Relaxed surfaces of CdZn3B6O13 (R3m)

Miller indices refer to the conventional cell with roughly a = 10.6 Å, c = 6.5 Å. A slab's termination, or an adsorbate's site, needn't be the most stable one. Unless it was free, the lattice is the bulk crystal's, which may come from another functional.

A (11-20) slab (24 B, 4 Cd, 52 O and 12 Zn atoms), relaxed in r2SCAN with the first 36 atoms held:
92
Lattice="7.5425 0 0 -0.1478 10.7179 0 0 0 24.9944" pbc="T T F"
O 0.548 1.524 10.826
Cd 2.709 1.481 10.826
Zn 6.33 3.635 10.826
O 4.339 3.874 10.826
O 0.106 5.108 10.826
Cd 6.406 6.84 10.826
O 4.245 6.883 10.826
Zn 2.485 8.994 10.826
O 0.494 9.233 10.826
O 3.804 10.467 10.826
B 7.507 1.346 12.155
B 3.713 4.035 12.16
B 3.662 6.705 12.155
B 7.41 9.394 12.16
O 6.933 0.004 12.34
O 6.431 2.35 12.295
O 2.657 3.037 12.325
O 3.087 5.363 12.34
O 2.586 7.709 12.295
O 6.354 8.396 12.325
Zn 1.14 5.323 12.497
Zn 4.837 10.682 12.497
O 4.791 3.879 13.15
O 0.946 9.238 13.15
O 1.024 1.496 13.182
O 4.722 6.855 13.182
B 1.842 2.693 13.489
B 5.614 2.693 13.47
B 1.769 8.052 13.47
B 5.54 8.052 13.489
O 4.795 1.496 13.778
O 1.02 3.879 13.81
O 0.95 6.855 13.778
O 4.717 9.238 13.81
Zn 4.911 5.323 14.462
Zn 1.066 10.682 14.462
O 5.341 1.992 7.318
O 4.795 9.235 7.584
Zn 5.54 0.23 7.808
O 1.125 3.766 7.853
Zn 6.168 5.771 8.163
B 5.744 2.789 8.279
O 0.391 6.604 8.349
B 1.795 2.758 8.409
O 5.191 4.121 8.521
O 4.687 7.018 8.49
B 5.204 8.374 8.485
O 0.765 8.983 8.503
O 1.273 1.506 8.62
B 1.189 7.714 8.647
O 3.071 2.937 9.053
O 6.992 0.069 9.209
Zn 1.237 5.051 9.204
O 6.625 2.453 9.284
O 3.171 5.315 9.274
O 2.436 7.558 9.316
B 3.861 4.071 9.446
B 0.105 1.333 9.46
B 3.611 6.662 9.507
O 6.166 8.544 9.457
B 7.348 9.46 9.489
O 6.851 5.384 14.551
O 2.58 8.39 14.646
O 3.006 10.715 14.619
O 2.664 2.344 14.665
O 6.443 3.028 14.656
O 6.355 7.715 14.671
B 3.607 9.398 14.733
B 3.757 1.371 14.776
B 7.48 4.056 14.782
B 7.449 6.699 14.754
O 3.703 5.113 15.894
O 4.342 1.455 16.134
O 0.503 6.872 16.091
Zn 6.113 9.031 16.064
O -0.052 10.451 16.123
Zn 2.566 3.641 16.237
O 0.506 4.055 16.162
O 4.207 9.269 16.182
Cd 2.759 6.865 16.287
Cd 6.59 1.683 16.462
B 3.436 1.34 17.219
B 7.249 6.784 17.244
B 7.175 4.266 17.301
B 3.353 9.579 17.262
Zn 0.756 9.278 17.445
O 2.603 2.287 17.568
O 2.486 8.595 17.648
O 6.82 8.007 17.724
O 3.406 0.074 17.847
O 6.975 5.581 17.784
O 6.566 3.246 17.855

A (11-20) slab (12 B, 2 Cd, 26 O and 6 Zn atoms), relaxed in r2SCAN with the first 23 atoms held:
46
Lattice="6.5107 0 0 2.2273 6.2083 0 0 0 24.342" pbc="T T F"
Zn 2.065 0.042 10.174
O 0.104 0.291 10.174
O 2.804 2.689 10.174
Cd 1.612 4.493 10.174
O 5.227 4.475 10.174
B 3.281 2.311 11.503
B 5.45 3.869 11.508
O 3.066 0.855 11.643
O 4.712 2.6 11.688
O 6.871 3.566 11.673
Zn 5.851 1.02 11.845
O 2.556 3.098 12.529
O 4.966 4.845 12.497
B 7.617 3.091 12.837
B 5.475 6.195 12.817
O 6.925 6.202 13.125
O 7.107 1.74 13.157
Zn 3.71 4.124 13.81
O 2.502 0.462 13.982
O 7.435 3.959 14.011
O 2.57 5.704 13.966
B 1.081 0.764 14.147
B 7.65 5.415 14.152
O 4.223 0.188 6.752
O 7.063 2.155 6.779
Zn 5.401 1.521 7.067
B 1.094 2.948 7.704
B 5.551 6.131 7.698
O 2.45 3.093 7.876
O 4.914 4.924 7.868
O 4.683 2.623 8.585
O 6.829 3.684 8.605
O 3.007 0.881 8.681
B 3.257 2.352 8.791
B 5.379 3.906 8.762
Zn 6.464 3.008 15.352
O 4.548 3.389 15.51
O 7.18 5.831 15.498
O 0.82 1.258 15.588
Cd 3.614 1.448 15.555
B 1.071 0.328 16.622
B 7.685 5.202 16.629
Zn 5.059 4.592 16.949
O 2.352 0.214 17.046
O 6.987 4.153 17.132
O 2.357 5.679 17.163

A (10-10) slab (24 B, 4 Cd, 52 O and 12 Zn atoms), relaxed in r2SCAN with the first 38 atoms held:
92
Lattice="6.5957 0 0 0 10.6144 0 0 0 26.6365" pbc="T T F"
O 1.28 3.808 11.093
O 1.28 6.806 11.093
B 3.283 1.329 11.202
B 3.283 9.285 11.202
O 1.84 1.469 11.491
O 1.84 9.145 11.491
O 6.237 2.324 11.932
O 6.237 8.291 11.932
B 1.085 2.644 11.955
Cd 2.575 5.307 11.958
O 4.707 5.307 11.958
B 1.085 7.97 11.955
O 5.977 0 12.302
O 4.038 1.514 12.451
O 4.038 9.1 12.451
B 5.482 1.334 12.717
B 5.482 9.28 12.717
O 1.58 2.952 13.318
O 1.58 7.663 13.318
O 1.28 5.307 13.689
Zn 5.134 5.307 13.888
Zn 2.936 1.671 14.057
Zn 2.936 8.943 14.057
O 5.677 1.499 14.157
O 5.677 9.115 14.157
B 1.085 3.978 14.266
B 1.085 6.636 14.266
O 6.237 3.838 14.555
O 6.237 6.776 14.555
Cd 0.376 0 15.022
O 2.508 0 15.022
B 5.482 2.663 15.019
O 4.038 2.984 14.996
O 4.038 7.631 14.996
B 5.482 7.951 15.019
O 3.779 5.307 15.366
O 1.84 3.793 15.516
O 1.84 6.821 15.516
O 5.994 7.918 7.225
O 5.699 5.433 7.558
Zn 0.883 8.801 7.848
B 5.554 6.864 8.029
O 3.582 1.542 8.054
Zn 3.012 5.462 8.115
O 3.019 9.293 8.083
O 4.05 7.008 8.268
Zn 2.04 0.592 8.443
O 4.097 3.902 8.37
B 5.433 4.377 8.354
Cd 4.847 10.427 8.556
B 3.328 2.666 8.911
O 1.89 2.951 8.856
O 1.836 7.508 8.882
B 3.192 8.077 8.868
O 0.383 10.463 8.922
O 6.247 3.763 9.296
O 1.544 5.264 9.273
O 6.211 6.824 9.412
B 1.13 3.899 9.62
B 1.03 6.619 9.682
O 3.764 8.288 10.233
O 3.778 2.437 10.305
O 3.491 0.02 10.582
Zn 0.688 10.598 10.86
Zn 5.168 3.632 11.016
Zn 5.106 7.005 10.981
B 3.29 3.982 15.814
B 3.298 6.592 15.776
O 6.006 2.334 16.377
O 5.973 8.277 16.377
O 5.539 10.604 16.722
Zn 3.246 0.132 16.806
Zn 0.761 3.713 17.139
Zn 0.571 6.825 17.051
O 3.456 3.871 17.214
O 3.506 6.811 17.233
B 5.489 9.278 17.349
B 5.471 1.376 17.38
O 4.073 1.564 17.693
B 3.2 8.03 17.71
O 4.041 9.102 17.728
O 0.141 5.292 17.964
O 1.863 8.241 18.116
O 1.846 2.356 18.173
B 3.352 2.786 18.207
O 1.659 10.604 18.238
B 1.057 1.284 18.383
B 1.056 9.358 18.352
O 6.329 1.426 18.536
O 6.339 9.147 18.516
Cd 4.939 4.738 18.78
O 3.74 3.238 19.451

A (21-31) slab (24 B, 4 Cd, 52 O and 12 Zn atoms), relaxed in r2SCAN with the first 39 atoms held:
92
Lattice="6.5107 0 0 0.0856 10.7185 0 0 0 26.664" pbc="T T F"
O 3.066 1.47 11.141
O 3.085 9.213 11.136
Cd 5.981 9.228 11.145
B 1.106 4.004 11.211
B 1.139 6.674 11.219
O 2.556 3.858 11.482
O 2.57 6.834 11.523
Zn 2.065 0.037 12.015
B 3.281 2.666 11.984
O 4.712 3.008 11.966
O 4.729 7.681 11.989
B 3.308 8.025 11.995
O 0.104 0.253 12.139
O 4.966 5.36 12.374
O 0.36 3.841 12.458
O 0.415 6.85 12.501
B 5.45 4.022 12.751
B 5.475 6.692 12.765
O 2.804 2.337 13.326
O 2.824 8.383 13.338
O 3.066 0.015 13.694
Zn 5.851 0.058 13.951
Zn 1.568 7.107 14.121
Cd 1.612 3.903 14.219
O 5.227 3.888 14.21
O 5.293 6.864 14.215
B 3.281 1.35 14.293
B 3.333 9.398 14.285
O 4.712 1.509 14.597
O 4.783 9.251 14.556
O 0.429 8.402 15.04
O 0.36 2.356 15.063
B 5.45 2.7 15.069
Zn 4.293 5.43 15.089
B 5.508 8.06 15.058
O 2.332 5.647 15.213
O 0.597 0.035 15.448
O 2.587 9.234 15.532
O 2.556 1.525 15.575
O 4.897 8.387 7.05
O 5.349 10.7 7.592
B 5.426 9.269 7.957
O 0.776 3.772 8.07
Cd 2.596 4.792 8.121
O 1.163 6.617 8.132
Zn 1.44 10.522 8.076
Zn 4.074 7.256 8.207
O 0.395 9.004 8.296
B 5.541 0.984 8.436
O 0.358 1.43 8.436
Zn 6.364 5.347 8.83
O 2.538 2.368 8.888
B 1.098 2.672 8.93
B 1.195 7.836 8.872
O 2.591 8.354 8.904
O 4.398 5.547 9.038
O 2.779 0.006 9.289
O 4.728 1.502 9.426
O 4.738 9.155 9.382
B 3.238 1.372 9.663
B 3.33 9.349 9.682
O 0.636 2.936 10.308
O 0.669 7.653 10.26
O 0.91 5.324 10.613
Zn 3.715 5.366 10.889
Zn 5.877 1.743 11.12
B 1.162 9.446 15.822
B 1.092 1.363 15.885
O 4.94 3.077 16.412
O 5.031 7.743 16.402
O 5.367 5.427 16.732
Zn 1.393 5.343 16.903
Zn 3.623 1.756 17.18
O 0.965 1.52 17.301
O 0.989 9.211 17.285
Cd 3.949 9.414 17.289
B 5.51 4.061 17.365
B 5.498 6.753 17.355
O 0.419 3.887 17.589
O 0.442 6.903 17.712
B 1.258 8.001 17.79
B 1.085 2.681 18.216
O 2.578 3.094 18.243
O 4.37 0.414 18.285
O 2.542 7.797 18.341
B 3.391 4.147 18.494
O 2.787 5.441 18.46
B 3.381 6.697 18.506
O 4.72 3.99 18.578
O 4.701 6.92 18.564
Zn 5.934 1.106 18.854
O 0.605 2.318 19.463

A (01-12) slab (24 B, 4 Cd, 52 O and 12 Zn atoms), relaxed in r2SCAN with the first 38 atoms held:
92
Lattice="6.5107 0 0 0 10.6144 0 0 0 26.7965" pbc="T T F"
O 0.577 0 11.243
O 2.485 1.514 11.154
O 2.485 9.1 11.154
B 5.389 2.663 11.645
B 5.389 7.951 11.645
O 0.329 2.356 11.651
Zn 4.207 5.307 11.7
O 0.329 8.259 11.651
O 2.246 5.307 11.949
O 4.643 1.499 12.12
O 4.643 9.115 12.12
B 3.222 1.334 12.422
B 3.222 9.28 12.422
O 5.207 3.838 12.513
O 5.207 6.776 12.513
Zn 1.482 3.636 12.677
Zn 1.482 6.978 12.677
O 2.999 0 13.029
Cd 5.895 0 13.047
O 2.738 2.324 13.398
O 2.738 8.291 13.398
B 5.423 3.978 13.969
B 5.423 6.636 13.969
O 0.343 3.793 14.258
O 4.946 5.307 14.347
O 0.343 6.821 14.258
B 3.248 2.644 14.749
B 3.248 7.97 14.749
Zn 2.065 0 14.804
O 4.698 2.952 14.756
O 4.698 7.663 14.756
O 0.104 0 15.053
O 2.502 3.808 15.224
O 2.502 6.806 15.224
B 1.081 3.973 15.526
B 1.081 6.641 15.526
O 3.066 1.469 15.617
O 3.066 9.145 15.617
O 0.379 1.966 7.25
Zn 5.905 0.677 8.101
O 4.519 3.87 8.116
B 3.192 4.023 8.14
O 4.558 6.75 8.13
O 2.603 5.319 8.154
B 3.237 6.551 8.205
B 0.896 2.506 8.411
O 2.405 2.936 8.359
O 2.456 7.675 8.508
O 4.307 0.065 8.76
O 0.218 3.729 8.932
O 0.287 6.815 8.949
B 1.124 7.884 8.929
B 5.348 3.927 9.279
B 5.363 6.644 9.319
O 0.88 1.429 9.434
O 0.843 9.107 9.412
Zn 3.508 1.632 9.48
Zn 3.757 9.123 9.599
O 5.25 5.311 9.977
Cd 1.245 5.109 10.076
O 4.841 2.98 10.297
O 4.884 7.639 10.292
B 1.052 1.319 10.835
B 1.046 9.322 10.858
Zn 5.868 1.694 15.673
Zn 5.857 8.922 15.809
O 0.838 5.286 16.137
Cd 3.81 5.348 16.146
O 0.616 2.925 16.487
O 0.582 7.595 16.52
B 3.296 1.341 17.071
B 3.29 9.298 17.053
O 4.697 9.074 17.348
O 4.77 1.503 17.355
O 2.832 0.039 17.455
B 1.119 2.662 17.841
O 2.487 8.403 17.849
O 2.594 2.346 17.862
B 1.136 7.795 17.887
Zn 0.001 5.322 18.108
B 5.586 0.969 18.345
O 4.394 5.319 18.253
O 0.369 1.501 18.418
Zn 2.905 4.202 18.572
O 1.385 6.577 18.63
O 0.247 8.766 18.567
O 1.052 3.807 18.716
B 5.278 9.072 18.758
Zn 3.437 7.045 18.943
Cd 1.514 10.354 19.115
O 5.312 10.56 19.172
O 4.629 8.259 19.668

A (0001) slab (30 B, 5 Cd, 65 O and 15 Zn atoms), relaxed in r2SCAN with the first 46 atoms held:
115
Lattice="10.6144 0 0 5.3072 9.1923 0 0 0 25.0254" pbc="T T F"
O 0 0 10.812
Cd 10.614 6.128 10.879
Zn 10.614 1.93 11.24
Zn 6.978 8.227 11.24
Zn 14.25 8.227 11.24
B 3.973 0.759 11.587
B 6.641 0.759 11.587
B 2.644 3.061 11.587
B 7.97 3.061 11.587
B 3.978 5.372 11.587
B 6.636 5.372 11.587
O 3.808 2.199 11.782
O 6.806 2.199 11.782
O 5.307 4.795 11.782
O 5.307 0.344 12.083
O 2.952 4.424 12.083
O 7.663 4.424 12.083
O 9.145 2.597 12.342
O 12.084 2.597 12.342
O 6.821 6.621 12.342
O 14.407 6.621 12.342
O 8.291 9.166 12.342
O 12.938 9.166 12.342
O 10.614 6.128 13.011
Cd 5.307 3.064 13.077
Zn 8.943 5.163 13.438
Zn 12.286 5.163 13.438
Zn 10.614 8.058 13.438
B 9.285 2.308 13.786
B 11.944 2.308 13.786
B 6.641 6.887 13.786
B 14.587 6.887 13.786
B 7.97 9.189 13.786
B 13.258 9.189 13.786
O 10.614 1.731 13.981
O 6.806 8.327 13.981
O 14.423 8.327 13.981
O 2.356 1.36 14.282
O 8.259 1.36 14.282
O 5.307 6.472 14.282
O 9.1 3.557 14.541
O 12.129 3.557 14.541
O 7.631 6.102 14.541
O 13.598 6.102 14.541
O 9.145 8.725 14.541
O 12.084 8.725 14.541
O 10.614 1.706 7.275
O 6.784 8.34 7.275
O 14.444 8.34 7.275
O 2.343 1.353 7.484
O 8.271 1.353 7.484
B 9.336 2.263 7.528
B 11.893 2.263 7.528
O 5.307 6.486 7.484
B 6.627 6.953 7.528
B 14.601 6.954 7.528
B 7.906 9.168 7.528
B 13.323 9.169 7.528
O 9.11 3.49 7.939
O 12.119 3.49 7.939
O 7.577 6.145 7.939
O 13.651 6.145 7.939
O 9.081 8.75 7.939
O 12.147 8.75 7.939
O 5.307 3.064 8.512
Cd 0 0 8.752
Zn 3.792 2.189 9.156
Zn 6.822 2.19 9.156
Zn 5.307 4.813 9.156
B 9.275 3.849 9.377
B 11.954 3.849 9.377
B 7.971 6.107 9.377
B 13.258 6.108 9.377
B 9.311 8.428 9.377
B 11.918 8.428 9.377
O 9.109 5.259 9.566
O 12.12 5.259 9.566
O 10.614 7.866 9.566
O 10.614 3.404 9.855
O 8.255 7.49 9.855
O 12.974 7.491 9.855
O 3.781 0.497 10.119
O 6.833 0.497 10.119
O 2.321 3.026 10.119
O 8.293 3.026 10.119
O 3.847 5.669 10.119
O 6.768 5.669 10.119
Cd 0 0 15.213
O 5.307 3.064 15.185
Zn 3.69 2.129 15.734
Zn 6.926 2.131 15.734
Zn 5.306 4.932 15.734
B 9.278 3.726 16.072
B 11.953 3.727 16.072
B 7.866 6.17 16.072
B 13.363 6.172 16.072
B 9.203 8.487 16.072
B 12.024 8.488 16.072
O 8.927 5.153 16.323
O 12.303 5.154 16.323
O 10.614 8.077 16.323
O 10.615 3.468 16.51
O 8.311 7.457 16.51
O 12.917 7.459 16.51
O 3.537 0.512 16.768
O 7.074 0.513 16.769
O 2.215 2.81 16.769
O 8.403 2.807 16.768
O 3.982 5.873 16.768
O 6.634 5.87 16.769
Cd 10.614 6.128 17.141
Zn 1.741 1.009 17.229
Zn 8.87 1.003 17.229
Zn 5.311 7.18 17.229
O 0 0 17.389

A (13-41) slab (30 B, 5 Cd, 65 O and 15 Zn atoms), relaxed in r2SCAN with the first 42 atoms held:
115
Lattice="7.5425 0 0 3.6235 11.9599 0 0 0 26.2473" pbc="T T F"
O 4.722 4.833 10.997
Zn 1.14 3.156 11.063
B 3.713 1.853 11.333
B 3.639 7.827 11.319
Cd 6.332 10.932 11.271
O 4.171 10.97 11.252
O 8.493 5.098 11.531
O 2.583 6.859 11.614
O 2.657 1.032 11.923
O 6.357 6.257 11.946
O 7.575 9.38 12.039
O 6.431 0.403 12.201
O 4.791 2.153 12.289
B 7.434 5.419 12.517
B 3.588 11.401 12.521
O 4.265 8.274 12.586
Zn 6.257 8.06 12.693
Zn 4.911 4.028 12.824
O 1.02 2.445 12.88
O 6.859 4.134 12.947
B 1.842 1.24 13.119
B 5.614 1.232 13.102
O 10.556 10.28 13.283
O 1.024 0.031 13.375
Zn 8.608 10.314 13.441
Cd 2.635 6.129 13.649
O 8.016 6.168 13.63
B 7.484 3.024 13.697
B 3.639 9.011 13.711
O 4.795 0.295 13.909
O 6.428 2.057 13.993
O 2.66 1.454 14.324
O 2.583 8.19 14.301
O 3.878 4.577 14.417
O 6.357 7.561 14.579
O 4.717 9.31 14.667
B 3.736 0.616 14.895
B 7.434 6.598 14.9
O 8.11 3.472 14.965
Zn 2.559 3.258 15.071
Zn 4.837 11.186 15.202
O 8.488 9.603 15.258
O 2.415 3.786 7.352
O 3.499 7.006 7.507
O 6.321 9.961 7.509
O 4.577 11.656 7.524
Zn 2.283 5.663 7.753
O 7.891 5.685 7.901
B 3.3 3.12 8.074
B 7.166 9.146 8.143
O 4.809 0.015 8.188
O 3.115 1.743 8.184
Zn 1.149 1.344 8.303
B 5.421 10.831 8.261
O 6.797 7.855 8.416
Cd 6.584 3.982 8.514
Zn 4.687 7.92 8.566
O 8.391 9.596 8.728
B 8.98 10.874 8.731
B 3.731 0.642 8.934
O 4.305 3.737 8.861
B 7.414 6.548 8.929
O 4.658 9.852 9.186
O 6.271 11.672 9.253
O 10.08 11.044 9.542
O 7.601 2.308 9.6
O 6.3 5.838 9.561
O 2.609 5.175 9.823
O 8.479 6.905 9.898
B 3.692 4.264 10.149
B 3.62 10.178 10.143
O 4.346 1.101 10.226
Zn 6.326 0.978 10.293
O 4.721 7.276 10.511
Zn 8.647 8.663 10.592
O 3 8.946 10.614
B 9.336 5.993 10.691
B 5.517 6.058 10.736
O 3.095 3.11 10.891
O 6.783 11.277 15.304
B 5.53 8.376 15.464
B 9.353 8.438 15.531
O 6.858 5.475 15.651
Zn 4.944 5.594 15.663
O 8.498 7.195 15.734
Cd 6.438 1.191 16.035
O 4.302 1.347 16.015
B 7.508 4.229 16.083
B 7.426 10.166 16.075
O 4.68 7.414 16.214
O 6.324 9.192 16.372
O 6.445 3.382 16.693
O 10.144 8.6 16.734
O 3.99 11.798 16.888
O 2.613 2.735 16.963
O 8.542 4.55 17.058
B 3.718 1.804 17.287
B 3.673 7.775 17.251
O 7.906 10.658 17.372
B 5.364 3.528 17.516
Zn 8.646 6.448 17.505
O 4.787 4.819 17.609
O 3.074 6.452 17.741
Zn 4.228 10.203 17.9
O 4.793 2.43 18.037
B 1.748 3.556 17.984
O 3.142 0.702 18.086
Zn 1.202 1.096 18.11
B 3.513 5.196 18.104
B 6.933 11.283 18.118
O 4.297 8.42 18.37
Cd 6.544 8.375 18.438
O 0.894 2.76 18.725
O 2.68 4.386 18.75
O 6.002 10.591 18.829
